Relaxed structures from a DFT study of these cases:
- RuO4 adsorbed on a full inhibitor layer of 1-hexyne (bound by BuCCH → C6H9* + ½ H2; 6.1 per nm²) on bare Cu(111)
- the reaction RuO4 → RuO3* + O* at a full inhibitor layer of 1-hexyne (bound by BuCCH → C6H9* + ½ H2; 6.1 per nm²) on bare Cu(111)
- the reaction RuO4 → RuO4* (between the inhibitors) at a full inhibitor layer of 1-hexyne (bound by BuCCH → C6H9* + ½ H2; 6.1 per nm²) on bare Cu(111)
- the reaction [C6H8]H* + RuO4 → [C6H8]ORuO2(OH)* at a full inhibitor layer of 1-hexyne (bound by BuCCH → C6H9* + ½ H2; 6.1 per nm²) on bare Cu(111)
- RuO4 adsorbed on a full inhibitor layer of 1-hexyne (bound by BuCCH → C6H9* + ½ H2; 6.1 per nm²), less one molecule per cell, on bare Cu(111)
- the reaction RuO4 → RuO3* + O* at a full inhibitor layer of 1-hexyne (bound by BuCCH → C6H9* + ½ H2; 6.1 per nm²), less one molecule per cell, on bare Cu(111)

They can include metastable forms and reference structures, such as a clean host or a free molecule. Learned potentials proposed many of the starting structures, and made any amorphous part.

A slab (C54Cu108H81O4Ru), relaxed in r2SCAN+rVV10 with the first 54 atoms held:
248
Lattice="13.0813 0 0 -6.5407 11.3288 0 0 0 30" pbc="T T F"
Cu 2.907 0 6
Cu 7.267 0 6
Cu 11.628 0 6
Cu 0.727 1.259 6
Cu 5.087 1.259 6
Cu 9.448 1.259 6
Cu -1.454 2.518 6
Cu 2.907 2.518 6
Cu 7.267 2.518 6
Cu 0.727 3.776 6
Cu 5.087 3.776 6
Cu 9.448 3.776 6
Cu -1.454 5.035 6
Cu 2.907 5.035 6
Cu 7.267 5.035 6
Cu -3.634 6.294 6
Cu 0.727 6.294 6
Cu 5.087 6.294 6
Cu -1.454 7.553 6
Cu 2.907 7.553 6
Cu 7.267 7.553 6
Cu -3.634 8.811 6
Cu 0.727 8.811 6
Cu 5.087 8.811 6
Cu -5.814 10.07 6
Cu -1.453 10.07 6
Cu 2.907 10.07 6
Cu 1.454 0 8.056
Cu 5.814 0 8.056
Cu 10.174 0 8.056
Cu -0.727 1.259 8.056
Cu 3.634 1.259 8.056
Cu 7.994 1.259 8.056
Cu 1.454 2.518 8.056
Cu 5.814 2.518 8.056
Cu 10.174 2.518 8.056
Cu -0.727 3.776 8.056
Cu 3.634 3.776 8.056
Cu 7.994 3.776 8.056
Cu -2.907 5.035 8.056
Cu 1.454 5.035 8.056
Cu 5.814 5.035 8.056
Cu -0.727 6.294 8.056
Cu 3.634 6.294 8.056
Cu 7.994 6.294 8.056
Cu -2.907 7.553 8.056
Cu 1.454 7.553 8.056
Cu 5.814 7.553 8.056
Cu -5.087 8.811 8.056
Cu -0.727 8.811 8.056
Cu 3.634 8.811 8.056
Cu -2.907 10.07 8.056
Cu 1.454 10.07 8.056
Cu 5.814 10.07 8.056
Cu 4.353 0.002 10.094
Cu 10.894 1.236 10.065
Cu 2.175 1.257 10.069
Cu 6.54 1.266 10.087
Cu 0.024 2.517 10.12
Cu 4.357 2.52 10.12
Cu 8.701 2.47 10.092
Cu 6.542 3.77 10.145
Cu 10.903 3.767 10.07
Cu 0.001 5.019 10.108
Cu 4.331 5.029 10.109
Cu 8.714 5.032 10.067
Cu -2.184 6.304 10.132
Cu 2.182 6.284 10.124
Cu 6.529 6.298 10.123
Cu 4.351 7.528 10.144
Cu 8.695 7.567 10.112
Cu -2.185 8.792 10.075
Cu 2.183 8.811 10.104
Cu 6.537 8.789 10.098
Cu 4.35 10.028 10.102
Cu -4.364 10.076 10.11
Cu 0.009 10.067 10.092
Cu 2.175 11.288 10.121
Cu 6.523 11.317 10.118
Cu 2.17 3.77 10.16
Cu -0.019 7.539 10.151
Cu 9.453 3.715 12.009
Cu 7.263 0.016 12.144
Cu 0.722 1.205 12.145
Cu 9.439 1.235 12.131
Cu 5.092 1.264 12.135
Cu 11.618 2.384 12.069
Cu -1.458 5.031 12.119
Cu 9.391 6.332 12.107
Cu 0.737 8.845 12.143
Cu -3.629 8.852 12.126
Cu 7.277 10.048 12.145
Cu -1.425 10.096 12.079
Cu 5.106 11.268 12.134
Cu 2.921 0.005 12.17
Cu 2.912 2.474 12.153
Cu 5.073 3.767 12.164
Cu 7.242 5.039 12.172
Cu 0.704 6.342 12.154
Cu 5.053 6.278 12.169
Cu 2.912 7.571 12.172
Cu 5.122 8.761 12.155
Cu 7.276 2.541 12.255
Cu 2.88 4.99 12.301
Cu -1.457 7.64 12.313
Cu 2.949 10.066 12.303
Cu 0.717 3.718 12.351
Cu 7.266 7.569 12.372
O -0.987 3.586 13.359
O -2.27 6.203 13.535
C 10.305 0.078 13.587
C 2.223 1.133 13.584
C 6.554 1.073 13.587
C 4.626 4.895 13.641
C 1.438 5.148 13.633
C 8.006 6.164 13.589
C 2.154 8.595 13.621
C -2.189 9.087 13.573
C 6.52 8.906 13.655
O 8.822 3.461 13.776
Ru 9.794 4.906 14.455
C 0.824 5.717 14.549
C 10.184 0.753 14.622
C 1.776 1.633 14.628
C 6.139 1.673 14.59
C 4.386 5.596 14.635
C 1.678 9.146 14.624
C -2.59 9.448 14.686
C 6.261 9.349 14.783
C 8.215 6.014 14.876
H -0.98 6.372 15.33
H 10.716 2.537 15.482
C 0.069 6.299 15.635
H 2.885 6.593 15.631
C 10.06 1.688 15.714
H 9.043 2.102 15.672
H 4.62 2.522 15.733
H 1.518 10.909 15.689
H 0.177 2.292 15.781
C 1.275 2.262 15.828
C 5.708 2.374 15.779
H 1.589 3.314 15.813
H 6.146 3.381 15.762
C 3.938 6.321 15.802
H 0.411 7.331 15.78
H 0.127 9.848 15.824
C 1.226 9.854 15.8
H 4.484 7.269 15.891
H -4.152 10.018 15.92
O -2.654 4.685 16.05
H 6.577 6.568 16.036
C -3.057 9.941 15.958
C 5.849 10 16.008
H 4.755 10.097 15.975
H 6.225 11.033 15.978
H -2.696 10.973 16.077
C 7.661 6.47 16.166
H 8.029 7.494 16.314
H -0.274 4.526 16.787
C 0.163 5.514 16.948
H 3.471 4.587 16.993
H 1.431 0.544 17.138
H 5.672 0.641 17.073
C 10.364 1.204 17.131
H 7.183 1.524 17.097
C 1.747 1.593 17.127
H 2.842 1.577 17.145
C 6.096 1.652 17.077
C 4.069 5.501 17.094
H -3.086 8.106 17.099
H -1.543 8.92 17.106
C 1.789 9.284 17.111
H 2.882 9.369 17.102
H 11.427 0.963 17.212
H 5.106 5.172 17.207
H 1.215 5.369 17.216
H 1.576 8.213 17.159
C -2.622 9.096 17.162
H 9.82 0.277 17.34
H 7.596 4.614 17.259
H 5.89 8.308 17.347
C 6.269 9.332 17.325
H 9.082 5.496 17.435
C 7.999 5.626 17.391
H 7.36 9.248 17.358
H -1.627 6.303 17.8
H 10.555 3.181 17.949
H 8.951 2.522 18.079
C -0.574 6.209 18.082
C 10.012 2.258 18.174
H 2.599 6.597 18.22
H -0.189 7.23 18.198
H 0.126 2.32 18.335
C 5.642 2.402 18.321
H 4.553 2.526 18.295
H 1.528 3.357 18.326
H 6.055 3.416 18.297
C 3.636 6.269 18.336
H 0.123 9.909 18.312
C 1.217 9.964 18.347
H 1.459 11.031 18.327
C 1.222 2.307 18.363
H 4.228 7.188 18.42
C -2.968 9.764 18.486
H -4.044 9.968 18.52
H 4.69 10.185 18.507
H -2.482 10.746 18.529
H 6.17 11.107 18.534
C 5.779 10.084 18.554
C 7.505 6.226 18.696
H 6.414 6.331 18.685
H 7.899 7.245 18.789
H -0.881 4.464 19.331
C -0.457 5.469 19.407
C 6.057 1.718 19.616
C 10.3 1.793 19.595
H 3.159 4.54 19.556
C 3.768 5.447 19.611
C 1.721 9.345 19.644
H 1.384 0.638 19.747
H 5.657 0.702 19.676
H 7.146 1.646 19.689
H 11.365 1.584 19.737
C 1.705 1.679 19.664
H 2.797 1.689 19.723
H 0.589 5.363 19.711
H -3.047 7.95 19.673
H 1.43 8.293 19.717
H -1.485 8.761 19.714
C -2.564 8.931 19.695
H 2.812 9.387 19.704
H 9.756 0.873 19.831
H 4.802 5.136 19.779
H 7.54 4.386 19.85
H 9.027 5.324 19.943
C 7.936 5.404 19.903
H 5.75 8.411 19.941
C 6.169 9.418 19.866
H 7.254 9.327 19.961
H -0.985 5.994 20.207
H 10.011 2.548 20.329
H 1.318 2.217 20.532
H 5.7 2.269 20.488
H 3.442 6.013 20.486
H 1.318 9.864 20.516
H -2.842 9.422 20.63
H 5.808 9.995 20.721
H 7.595 5.847 20.841

A slab (C54Cu108H81O4Ru), relaxed in r2SCAN+rVV10 with the first 54 atoms held:
248
Lattice="13.0813 0 0 -6.5407 11.3288 0 0 0 30" pbc="T T F"
Cu 2.907 0 6
Cu 7.267 0 6
Cu 11.628 0 6
Cu 0.727 1.259 6
Cu 5.087 1.259 6
Cu 9.448 1.259 6
Cu -1.454 2.518 6
Cu 2.907 2.518 6
Cu 7.267 2.518 6
Cu 0.727 3.776 6
Cu 5.087 3.776 6
Cu 9.448 3.776 6
Cu -1.454 5.035 6
Cu 2.907 5.035 6
Cu 7.267 5.035 6
Cu -3.634 6.294 6
Cu 0.727 6.294 6
Cu 5.087 6.294 6
Cu -1.454 7.553 6
Cu 2.907 7.553 6
Cu 7.267 7.553 6
Cu -3.634 8.811 6
Cu 0.727 8.811 6
Cu 5.087 8.811 6
Cu -5.814 10.07 6
Cu -1.453 10.07 6
Cu 2.907 10.07 6
Cu 1.454 0 8.056
Cu 5.814 0 8.056
Cu 10.174 0 8.056
Cu -0.727 1.259 8.056
Cu 3.634 1.259 8.056
Cu 7.994 1.259 8.056
Cu 1.454 2.518 8.056
Cu 5.814 2.518 8.056
Cu 10.174 2.518 8.056
Cu -0.727 3.776 8.056
Cu 3.634 3.776 8.056
Cu 7.994 3.776 8.056
Cu -2.907 5.035 8.056
Cu 1.454 5.035 8.056
Cu 5.814 5.035 8.056
Cu -0.727 6.294 8.056
Cu 3.634 6.294 8.056
Cu 7.994 6.294 8.056
Cu -2.907 7.553 8.056
Cu 1.454 7.553 8.056
Cu 5.814 7.553 8.056
Cu -5.087 8.811 8.056
Cu -0.727 8.811 8.056
Cu 3.634 8.811 8.056
Cu -2.907 10.07 8.056
Cu 1.454 10.07 8.056
Cu 5.814 10.07 8.056
Cu 2.176 1.254 10.069
Cu 6.537 1.254 10.069
Cu 10.897 1.254 10.07
Cu 0.002 2.51 10.126
Cu 4.362 2.508 10.124
Cu 8.722 2.51 10.126
Cu 2.175 3.765 10.125
Cu 6.535 3.764 10.124
Cu 10.894 3.764 10.125
Cu -0.004 5.03 10.069
Cu 4.356 5.031 10.068
Cu 8.716 5.03 10.07
Cu -2.18 6.285 10.125
Cu 2.181 6.289 10.129
Cu 6.54 6.286 10.127
Cu -0.007 7.539 10.124
Cu 4.352 7.543 10.13
Cu 8.713 7.539 10.126
Cu -2.185 8.806 10.069
Cu 2.176 8.806 10.07
Cu 6.536 8.806 10.07
Cu -4.36 10.061 10.124
Cu 0 10.06 10.123
Cu 4.363 10.063 10.127
Cu -2.186 11.315 10.124
Cu 2.175 11.316 10.123
Cu 6.534 11.317 10.126
Cu 11.624 0.003 12.178
Cu 0.733 1.249 12.155
Cu 5.093 1.245 12.152
Cu 9.452 1.248 12.154
Cu -1.446 2.517 12.153
Cu 2.914 2.518 12.153
Cu 7.274 2.515 12.154
Cu 0.724 3.776 12.172
Cu 5.084 3.774 12.164
Cu 9.443 3.776 12.175
Cu -1.449 5.024 12.154
Cu 2.91 5.029 12.152
Cu 7.269 5.026 12.154
Cu -3.628 6.292 12.155
Cu 0.732 6.292 12.155
Cu 5.09 6.299 12.154
Cu -1.459 7.549 12.171
Cu 2.897 7.563 12.189
Cu 7.262 7.554 12.175
Cu -3.631 8.8 12.153
Cu 0.728 8.798 12.152
Cu 5.092 8.804 12.157
Cu -5.807 10.071 12.154
Cu -1.448 10.067 12.153
Cu 2.916 10.068 12.153
Cu -3.637 11.326 12.168
Cu 0.726 11.321 12.165
C 2.262 1.138 13.586
C 6.626 1.122 13.585
C 10.973 1.151 13.592
C 0.075 4.917 13.591
C 4.44 4.91 13.581
C 8.794 4.918 13.592
C -2.107 8.689 13.588
C 2.229 8.72 13.602
C 6.621 8.7 13.593
C 4.175 5.645 14.547
C 6.348 1.847 14.555
C 2.019 1.858 14.569
C 10.703 1.859 14.578
C -0.185 5.622 14.58
C 8.51 5.623 14.574
C -2.382 9.398 14.57
C 1.965 9.416 14.597
C 6.347 9.412 14.574
H 6.513 3.615 15.641
H 10.78 3.654 15.633
C 6.014 2.639 15.718
H 4.938 2.86 15.698
H 2.255 3.606 15.675
C 3.877 6.423 15.73
H 2.803 6.653 15.748
H -0.006 7.379 15.682
H 4.384 7.395 15.659
H 8.624 7.392 15.669
H -2.212 11.146 15.691
H 2.196 11.166 15.701
H 6.473 11.184 15.664
C 1.731 2.643 15.75
C 10.383 2.637 15.757
H 9.292 2.755 15.817
H 0.662 2.894 15.758
C -0.491 6.397 15.764
C 8.173 6.394 15.752
H -1.57 6.605 15.783
H 7.088 6.566 15.764
C -2.704 10.165 15.755
C 1.686 10.196 15.787
C 6.016 10.189 15.75
H -3.781 10.379 15.759
H 0.614 10.43 15.826
H 4.932 10.368 15.762
H 3.192 1.707 17.038
H -1.071 1.966 17.008
C 6.385 1.959 17.043
H 3.809 4.714 17.044
H 1.018 5.531 17.044
H 5.365 5.507 16.996
C 4.287 5.698 17.02
H 3.189 9.212 16.971
H -1.218 9.275 17.042
C -2.3 9.448 17.05
H 1.614 0.952 17.086
H 5.923 0.966 17.081
H 10.581 0.968 17.109
H 7.468 1.791 17.077
C 2.118 1.925 17.051
C 10.916 2.009 17.053
H -0.521 4.7 17.096
H 8.214 4.696 17.087
H 9.706 5.608 17.052
C -0.065 5.696 17.062
C 8.615 5.716 17.056
H -2.763 8.454 17.066
H 6.047 8.494 17.084
H 7.542 9.399 17.058
C 2.131 9.479 17.069
C 6.452 9.512 17.058
H 1.59 8.53 17.154
C 5.947 2.779 18.248
H 4.864 2.943 18.193
H 2.261 3.706 18.245
H 6.4 3.775 18.186
H 10.777 3.812 18.213
H 4.413 7.464 18.221
H 2.511 11.247 18.245
C 1.762 2.731 18.291
H 9.376 2.777 18.34
C 10.472 2.762 18.299
H 0.689 2.95 18.28
C -0.454 6.48 18.307
C 3.924 6.484 18.269
C 8.171 6.481 18.294
H -1.538 6.646 18.304
H 7.08 6.589 18.277
H 2.846 6.687 18.266
H -0.004 7.479 18.26
H 8.568 7.502 18.251
C -2.689 10.217 18.304
C 1.947 10.312 18.333
C 6.003 10.277 18.295
H -3.765 10.425 18.286
H 4.914 10.395 18.272
H -2.197 11.196 18.296
H 6.406 11.295 18.261
H 0.896 10.603 18.456
H 3.346 8.978 19.271
H 3.206 1.829 19.642
C 2.131 2.024 19.587
C 6.312 2.13 19.571
H -0.966 2.159 19.584
C 11.021 2.164 19.587
H 1.041 5.64 19.639
H 5.389 5.606 19.614
H 9.69 5.724 19.649
C -0.042 5.789 19.599
C 4.312 5.785 19.565
C 8.602 5.813 19.592
H -1.271 9.194 19.583
C -2.329 9.469 19.58
C 2.474 9.574 19.566
C 6.412 9.602 19.596
H 1.618 1.062 19.671
H 5.844 1.148 19.684
H 10.684 1.134 19.724
H 7.39 1.987 19.664
H -0.512 4.806 19.688
H 3.817 4.814 19.656
H 8.188 4.805 19.679
H -2.9 8.541 19.67
H 6.006 8.588 19.661
H 7.5 9.523 19.678
H 1.741 8.846 19.95
H 5.998 2.739 20.421
H 4.035 6.382 20.436
H 1.857 2.621 20.459
H 10.686 2.727 20.459
H -0.33 6.375 20.474
H 8.271 6.384 20.462
H -2.512 10.069 20.472
H 0.462 10.105 20.53
H 6.044 10.158 20.46
O 2.966 10.435 20.572
O 0.331 10.609 21.342
O 8.606 1.58 21.82
Ru 1.996 11.224 22.011
O 2.392 10.407 23.43

A slab (C54Cu108H81O4Ru), relaxed in r2SCAN+rVV10 with the first 54 atoms held:
248
Lattice="13.0813 0 0 -6.5407 11.3288 0 0 0 30" pbc="T T F"
Cu 2.907 0 6
Cu 7.267 0 6
Cu 11.628 0 6
Cu 0.727 1.259 6
Cu 5.087 1.259 6
Cu 9.448 1.259 6
Cu -1.454 2.518 6
Cu 2.907 2.518 6
Cu 7.267 2.518 6
Cu 0.727 3.776 6
Cu 5.087 3.776 6
Cu 9.448 3.776 6
Cu -1.454 5.035 6
Cu 2.907 5.035 6
Cu 7.267 5.035 6
Cu -3.634 6.294 6
Cu 0.727 6.294 6
Cu 5.087 6.294 6
Cu -1.454 7.553 6
Cu 2.907 7.553 6
Cu 7.267 7.553 6
Cu -3.634 8.811 6
Cu 0.727 8.811 6
Cu 5.087 8.811 6
Cu -5.814 10.07 6
Cu -1.453 10.07 6
Cu 2.907 10.07 6
Cu 1.454 0 8.056
Cu 5.814 0 8.056
Cu 10.174 0 8.056
Cu -0.727 1.259 8.056
Cu 3.634 1.259 8.056
Cu 7.994 1.259 8.056
Cu 1.454 2.518 8.056
Cu 5.814 2.518 8.056
Cu 10.174 2.518 8.056
Cu -0.727 3.776 8.056
Cu 3.634 3.776 8.056
Cu 7.994 3.776 8.056
Cu -2.907 5.035 8.056
Cu 1.454 5.035 8.056
Cu 5.814 5.035 8.056
Cu -0.727 6.294 8.056
Cu 3.634 6.294 8.056
Cu 7.994 6.294 8.056
Cu -2.907 7.553 8.056
Cu 1.454 7.553 8.056
Cu 5.814 7.553 8.056
Cu -5.087 8.811 8.056
Cu -0.727 8.811 8.056
Cu 3.634 8.811 8.056
Cu -2.907 10.07 8.056
Cu 1.454 10.07 8.056
Cu 5.814 10.07 8.056
Cu 2.175 1.254 10.068
Cu 6.536 1.253 10.07
Cu 10.896 1.253 10.07
Cu 0.001 2.509 10.126
Cu 4.36 2.508 10.124
Cu 8.721 2.509 10.126
Cu 2.174 3.764 10.125
Cu 6.534 3.763 10.124
Cu 10.894 3.763 10.125
Cu -0.005 5.029 10.069
Cu 4.355 5.031 10.069
Cu 8.715 5.029 10.069
Cu -2.181 6.284 10.125
Cu 2.18 6.288 10.129
Cu 6.539 6.286 10.127
Cu -0.008 7.539 10.124
Cu 4.35 7.542 10.13
Cu 8.712 7.538 10.126
Cu -2.186 8.805 10.069
Cu 2.175 8.806 10.07
Cu 6.535 8.806 10.07
Cu -4.361 10.06 10.124
Cu 0 10.06 10.123
Cu 4.362 10.063 10.127
Cu -2.187 11.315 10.124
Cu 2.174 11.316 10.123
Cu 6.533 11.316 10.126
Cu 11.623 0.002 12.176
Cu 0.732 1.248 12.154
Cu 5.091 1.247 12.153
Cu 9.451 1.249 12.154
Cu -1.447 2.516 12.154
Cu 2.912 2.517 12.153
Cu 7.272 2.515 12.155
Cu 0.722 3.775 12.17
Cu 5.081 3.775 12.165
Cu 9.443 3.776 12.172
Cu -1.45 5.024 12.154
Cu 2.906 5.03 12.152
Cu 7.266 5.026 12.152
Cu -3.629 6.29 12.154
Cu 0.73 6.292 12.154
Cu 5.088 6.3 12.155
Cu -1.46 7.549 12.17
Cu 2.895 7.563 12.188
Cu 7.262 7.554 12.175
Cu -3.631 8.799 12.153
Cu 0.726 8.798 12.151
Cu 5.091 8.805 12.155
Cu -5.808 10.07 12.154
Cu -1.449 10.067 12.152
Cu 2.914 10.068 12.152
Cu -3.637 11.325 12.166
Cu 0.726 11.321 12.164
C 2.262 1.133 13.586
C 6.627 1.118 13.586
C 10.976 1.147 13.593
C 0.076 4.914 13.591
C 4.437 4.91 13.582
C 8.793 4.915 13.589
C -2.106 8.689 13.589
C 2.228 8.72 13.602
C 6.62 8.697 13.594
C 6.325 1.841 14.55
C 4.148 5.644 14.543
C 2.002 1.842 14.572
C 10.688 1.853 14.574
C -0.192 5.611 14.583
C 8.479 5.612 14.569
C -2.386 9.388 14.576
C 1.945 9.413 14.593
C 6.329 9.404 14.574
H 6.455 3.616 15.629
H 10.733 3.647 15.635
C 5.972 2.632 15.709
H 4.893 2.835 15.683
H 2.221 3.582 15.693
C 3.83 6.417 15.725
C 8.113 6.369 15.747
H 2.756 6.646 15.727
H -0.016 7.36 15.699
H 4.338 7.389 15.665
H 8.53 7.382 15.668
C 5.978 10.175 15.748
H -2.197 11.119 15.72
H 2.149 11.163 15.703
H 6.413 11.18 15.662
C 1.7 2.617 15.756
C 10.348 2.625 15.752
H 9.255 2.73 15.802
H 0.63 2.864 15.755
C -0.506 6.379 15.77
H 7.022 6.504 15.755
H -1.584 6.591 15.781
C -2.711 10.148 15.764
C 1.648 10.188 15.782
H 4.89 10.33 15.755
H -3.783 10.386 15.753
H 0.573 10.411 15.812
H 3.15 1.668 17.047
H -1.11 1.97 17.015
C 6.349 1.966 17.039
H 3.733 4.708 17.035
H 5.298 5.481 16.997
C 4.223 5.686 17.016
H 3.147 9.207 16.974
H 1.567 0.921 17.083
H 5.891 0.97 17.086
H 10.552 0.956 17.104
H 7.432 1.803 17.072
C 2.077 1.891 17.055
C 10.876 2.001 17.052
H -0.56 4.677 17.094
H 8.209 4.668 17.075
H 0.989 5.491 17.052
H 9.666 5.634 17.053
C -0.093 5.668 17.066
C 8.572 5.701 17.051
H -2.843 8.433 17.064
H 1.547 8.523 17.149
H 6.043 8.483 17.086
H -1.269 9.197 17.058
C -2.344 9.409 17.058
H 7.517 9.423 17.064
C 2.088 9.473 17.067
C 6.424 9.51 17.058
C 5.91 2.795 18.236
H 4.827 2.956 18.181
H 6.362 3.791 18.164
H 10.706 3.801 18.213
H 4.367 7.446 18.224
H 2.462 11.24 18.245
C 1.72 2.695 18.297
H 9.318 2.748 18.328
C 10.414 2.748 18.295
H 0.648 2.917 18.285
H 2.222 3.668 18.254
C 8.093 6.443 18.29
C -0.477 6.451 18.314
C 3.865 6.473 18.267
H 6.999 6.512 18.265
H -1.558 6.632 18.307
H 2.79 6.69 18.26
H -0.011 7.443 18.274
H 8.453 7.478 18.256
C -2.715 10.185 18.314
C 1.896 10.306 18.328
C 5.952 10.267 18.291
H -3.78 10.44 18.285
H 4.86 10.363 18.259
H -2.181 11.143 18.319
H 6.335 11.294 18.26
H 0.844 10.599 18.442
H 3.287 8.972 19.278
H 3.159 1.785 19.646
C 2.086 1.984 19.592
H -1.027 2.171 19.597
C 6.277 2.159 19.564
C 10.961 2.156 19.587
H 3.733 4.797 19.645
H 1.001 5.583 19.648
H 5.313 5.572 19.613
C -0.08 5.748 19.604
C 4.239 5.763 19.56
C 8.538 5.781 19.587
H -1.357 9.098 19.609
C -2.403 9.414 19.589
C 2.41 9.565 19.566
C 6.364 9.602 19.596
H 1.568 1.025 19.675
H 10.642 1.118 19.717
H 5.804 1.182 19.692
H 7.355 2.01 19.653
H -0.564 4.771 19.686
H 8.162 4.757 19.661
H 9.628 5.732 19.652
H -3.011 8.508 19.662
H 5.983 8.578 19.656
H 7.453 9.55 19.689
H 1.674 8.834 19.937
H 5.973 2.78 20.409
H 3.964 6.359 20.433
H 1.814 2.581 20.464
H 10.605 2.708 20.458
H -0.363 6.333 20.481
H 8.178 6.33 20.459
H -2.578 10.015 20.482
H 0.382 10.132 20.478
H 5.974 10.148 20.457
O 2.889 10.421 20.582
O 0.24 10.623 21.296
O 8.533 1.568 21.829
Ru 1.899 11.212 22.004
O 2.255 10.381 23.426
